Relaxed crystal structures

CaBi2O(BO3)2 (Pnma), relaxed in r2SCAN+rVV10:
{"group": "Pnma", "cell": {"a": 8.856, "b": 12.453, "c": 5.443}, "sites": [["Ca", "4c", 0.168, 0.25, 0.0462], ["Bi", "8d", 0.1711, 0.589, 0.0611], ["B", "8d", 0.017, 0.1191, 0.5106], ["O", "4c", 0.366, 0.25, 0.4682], ["O", "8d", 0.0933, 0.1094, 0.2952], ["O", "8d", 0.1028, 0.1212, 0.7259], ["O", "8d", 0.1366, 0.6219, 0.4636]]}

BiB3O6 (Pca21), relaxed in r2SCAN+rVV10:
{"group": "Pca2_1", "cell": {"a": 18.397, "b": 4.442, "c": 4.274}, "sites": [["Bi", "4a", 0.1617, 0.6598, 0.53], ["B", "4a", 0.0725, 0.172, -0.0171], ["B", "4a", 0.9983, 0.6756, -0.0437], ["B", "4a", 0.2128, 0.1368, 0.0045], ["O", "4a", 0.1457, 0.2604, 0.8719], ["O", "4a", 0.0606, 0.8607, 0.9071], ["O", "4a", 0.0683, 0.2348, 0.3145], ["O", "4a", 0.0174, 0.3708, 0.8114], ["O", "4a", 0.2239, 0.2488, 0.3242], ["O", "4a", 0.2116, 0.8106, -0.0042]]}

BiB3O6 (P21/c), relaxed in r2SCAN+rVV10:
{"group": "P2_1/n", "cell": {"a": 4.835, "b": 11.788, "c": 6.707, "beta": 100.62}, "sites": [["Bi", "4e", 0.5592, 0.1299, 0.3298], ["B", "4e", 0.6542, 0.1872, 0.8362], ["B", "4e", 0.1617, 0.0984, 0.8123], ["B", "4e", 0.0006, 0.1116, 0.1547], ["O", "4e", -0.0722, 0.1859, 0.7485], ["O", "4e", 0.4228, 0.1187, 0.7331], ["O", "4e", 0.7369, 0.1518, 0.0461], ["O", "4e", 0.2217, 0.1036, 0.041], ["O", "4e", 0.0824, 0.1911, 0.3322], ["O", "4e", 0.9545, 0.0084, 0.2645]]}

BiB3O6 (C2), relaxed in r2SCAN+rVV10:
{"group": "C2", "cell": {"a": 7.238, "b": 4.769, "c": 6.475, "beta": 104.73}, "sites": [["Bi", "2b", 0, 0.69, 0.5], ["B", "2a", 0, 0.014, 0], ["B", "4c", 0.752, 0.1589, 0.1951], ["O", "4c", 0.8579, 0.1913, 0.0535], ["O", "4c", 0.5914, 0.3271, 0.1829], ["O", "4c", 0.7932, 1.0013, 0.377]]}

BiAl(BO3)2 (C2), relaxed in r2SCAN+rVV10:
{"group": "C2", "cell": {"a": 7.8, "b": 4.854, "c": 6.684, "beta": 105.07}, "sites": [["Bi", "2b", 0, 0.664, 0.5], ["Al", "2a", 0, 0.0088, 0], ["B", "4c", 0.7549, 0.1388, 0.2205], ["O", "4c", 0.8569, 0.2124, 0.0942], ["O", "4c", 0.5992, 0.2863, 0.2083], ["O", "4c", 0.7935, 0.9481, 0.3761]]}

BiGa(BO3)2 (C2), relaxed in r2SCAN+rVV10:
{"group": "C2", "cell": {"a": 7.911, "b": 4.79, "c": 6.64, "beta": 105.66}, "sites": [["Bi", "2b", 0, 0.664, 0.5], ["Ga", "2a", 0, 0.0431, 0], ["B", "4c", 0.7554, 0.1561, 0.2224], ["O", "4c", 0.8578, 0.2603, 0.1055], ["O", "4c", 0.6008, 0.2995, 0.2156], ["O", "4c", 0.7925, 0.9447, 0.3648]]}

BiAl(BO3)2 (R-3), relaxed in r2SCAN+rVV10:
{"group": "R-3", "cell": {"a": 4.771, "c": 15.373}, "sites": [["Bi", "3a", 0, 0, 0], ["Al", "3b", 0, 0, 0.5], ["B", "6c", 0, 0, 0.2363], ["O", "18f", 0.0216, 0.4109, 0.9059]]}

Bi2Be2SiO7 (P-421m), relaxed in r2SCAN+rVV10:
{"group": "P-42_1m", "cell": {"a": 7.47, "c": 4.89}, "sites": [["Bi", "4e", 0.3454, 0.1546, 0.5173], ["Si", "2a", 0, 0, 0], ["Be", "4e", 0.1356, 0.3644, 0.9583], ["O", "2c", 0.5, 0, 0.1788], ["O", "4e", 0.1333, 0.3667, 0.2851], ["O", "8f", 0.0809, 0.1643, 0.8165]]}

BiBeSiBO6 (Pca21), relaxed in r2SCAN+rVV10:
{"group": "Pca2_1", "cell": {"a": 19.214, "b": 4.667, "c": 4.487}, "sites": [["Bi", "4a", 0.1652, 0.6881, 0.53], ["Si", "4a", 0.0745, 0.1683, 0.9484], ["Be", "4a", 0.9986, 0.6651, 0.933], ["B", "4a", 0.2177, 0.1738, -0.052], ["O", "4a", 0.1509, 0.2941, 0.8274], ["O", "4a", 0.0706, 0.8364, 0.8496], ["O", "4a", 0.0728, 0.2155, 0.3009], ["O", "4a", 0.0128, 0.351, 0.7915], ["O", "4a", 0.2278, 0.2882, 0.2518], ["O", "4a", 0.2142, 0.8614, -0.0573]]}
